Relaxed surfaces of CuAs2 (P21/c)

Miller indices refer to the conventional cell with roughly a = 6.2 Å, b = 5.2 Å, c = 8.1 Å, beta = 112.5°. A slab's termination, or an adsorbate's site, needn't be the most stable one. Unless it was free, the lattice is the bulk crystal's, which may come from another functional.

A (100) slab (16 As and 8 Cu atoms), relaxed in r2SCAN:
24
Lattice="5.1553 0 0 0 8.0375 0 0 0 23.7235" pbc="T T F"
Cu 2.648 2.579 7.418
Cu 5.085 6.598 7.418
As 4.041 0.668 7.48
As 3.692 4.686 7.48
As 0.668 1.993 8.499
As 1.909 6.011 8.499
As 4.457 3.698 9.599
As 3.276 7.716 9.599
As 1.475 1.064 10.606
As 1.102 5.083 10.606
Cu 2.643 3.117 11.034
Cu 5.09 7.136 11.034
Cu 0.065 0.902 12.69
Cu 2.513 4.921 12.69
As 4.053 2.955 13.117
As 3.68 6.974 13.117
As 1.879 0.321 14.125
As 0.698 4.34 14.125
As 3.246 2.026 15.224
As 4.487 6.045 15.224
As 1.464 3.351 16.243
As 1.114 7.37 16.243
Cu 0.07 1.439 16.306
Cu 2.508 5.458 16.306

A (111) slab (32 As and 16 Cu atoms), relaxed in r2SCAN:
48
Lattice="7.962 0 0 1.039 9.4921 0 0 0 25.2041" pbc="T T F"
As 5.765 0.304 7.048
As 7.031 3.624 7.426
As 0.988 6.662 7.435
As 1.789 0.875 7.74
As 6.834 7.666 8.19
Cu 4.101 1.466 8.26
As 7.454 1.42 8.398
As 4.789 4.001 8.434
Cu 4.86 6.389 8.497
Cu 2.391 8.219 8.486
Cu 2.407 3.124 8.574
As 0.697 4.727 8.893
As 3.583 7.3 10.29
As 3.782 1.069 10.598
As 7.467 7.923 10.566
Cu 7.152 0.915 10.734
As 5.539 4.301 10.739
Cu 7.547 5.553 10.926
Cu 1.435 3.917 11.112
Cu 1.797 8.612 11.205
As 1.511 1.558 11.427
As 3.402 5.182 11.493
As 5.295 8.404 11.645
As 5.515 2.157 11.953
As 8.11 4.901 13.251
As 1.407 8.145 13.559
As 2.261 1.876 13.711
As 4.152 5.499 13.778
Cu 4.905 7.938 13.999
Cu 4.227 3.141 14.093
Cu 6.078 1.504 14.278
As 8.086 2.756 14.466
Cu 6.473 6.143 14.47
As 1.881 5.988 14.607
As 7.197 8.627 14.638
As 3.119 9.249 14.914
As 4.966 2.331 16.311
Cu 3.256 3.933 16.63
Cu 0.803 0.668 16.708
Cu 4.311 8.33 16.718
As 0.874 3.057 16.77
As 6.171 5.637 16.806
Cu 1.562 5.592 16.945
As 7.83 8.883 17.014
As 3.874 6.183 17.465
As 4.675 0.395 17.769
As 6.594 3.433 17.778
As 7.86 6.754 18.156

A (110) slab (24 As and 12 Cu atoms), relaxed in r2SCAN:
36
Lattice="7.962 0 0 -2.299 7.7017 0 0 0 25.2838" pbc="T T F"
As -0.539 5.375 7.46
As 7.087 1.755 7.888
Cu 5.175 4.854 7.956
As 4.875 2.563 8.634
Cu 2.528 1.935 8.68
As 0.702 3.464 8.695
As 3.551 6.337 8.888
As -0.385 7.2 9.072
Cu 4.192 0.309 9.479
As 7.535 0.195 9.714
Cu -0.49 5.035 10.137
As 5.517 3.782 10.66
As 3.368 4.908 10.892
Cu 1.329 3.624 11.09
As 3.837 0.858 11.791
Cu 7.182 0.711 12.031
As 1.551 1.608 12.394
As 0.114 5.352 12.594
As 5.549 2.349 12.69
As 4.112 6.094 12.89
Cu -1.519 6.991 13.253
As 1.826 6.844 13.493
Cu 4.334 4.078 14.193
As 2.295 2.794 14.392
As 0.146 3.92 14.624
Cu 6.153 2.667 15.147
As -1.872 7.506 15.57
Cu 1.471 7.393 15.805
As 6.048 0.502 16.212
As 2.112 1.365 16.396
As 4.961 4.238 16.588
As 0.788 5.139 16.65
Cu 3.135 5.767 16.604
Cu 0.488 2.848 17.328
As -1.424 5.946 17.396
As 6.202 2.326 17.824

A (11-2) slab (32 As and 16 Cu atoms), relaxed in r2SCAN:
48
Lattice="7.962 0 0 -1.013 9.5057 0 0 0 25.0491" pbc="T T F"
As 2.019 3.776 7.193
As 3.864 0.313 7.293
As 4.594 6.378 7.278
Cu 1.128 5.96 7.845
As 4.789 8.622 8.038
As 6.026 3.282 8.055
As 0.307 2.325 8.201
As 6.713 5.606 8.245
As 1.108 8.337 8.158
Cu -0.965 9.467 8.151
Cu 3.667 2.461 8.437
Cu 3.192 5.083 8.828
Cu 5.375 2.54 10.296
Cu 5.552 8.452 10.279
As 0.799 2.661 10.578
As 6.772 6.289 10.638
As 1.323 8.864 10.562
As 3.055 1.682 10.805
As 2.801 5.627 11.122
As 5.078 4.675 11.335
As 3.463 7.961 11.297
As 7.038 1.112 11.36
Cu 0.465 4.814 11.583
Cu -0.607 8.434 11.883
Cu 3.179 1.327 13.166
Cu 2.107 4.947 13.466
As 5.456 5.086 13.714
As 3.496 8.648 13.689
As 7.071 1.8 13.752
As -0.229 4.134 13.928
As -0.483 8.079 14.244
As 3.762 3.472 14.411
As 1.249 0.897 14.487
As 1.773 7.1 14.471
Cu 4.982 1.309 14.77
Cu 5.159 7.22 14.753
Cu 7.342 4.678 16.221
Cu 6.867 7.299 16.612
As 3.821 4.154 16.804
As 2.265 7.435 16.848
Cu 3.537 0.294 16.898
As 1.464 1.423 16.891
As 5.745 1.139 17.011
As 4.508 6.478 16.994
Cu 1.444 3.8 17.204
As 5.94 3.383 17.771
As 6.67 9.448 17.756
As 0.553 5.985 17.856
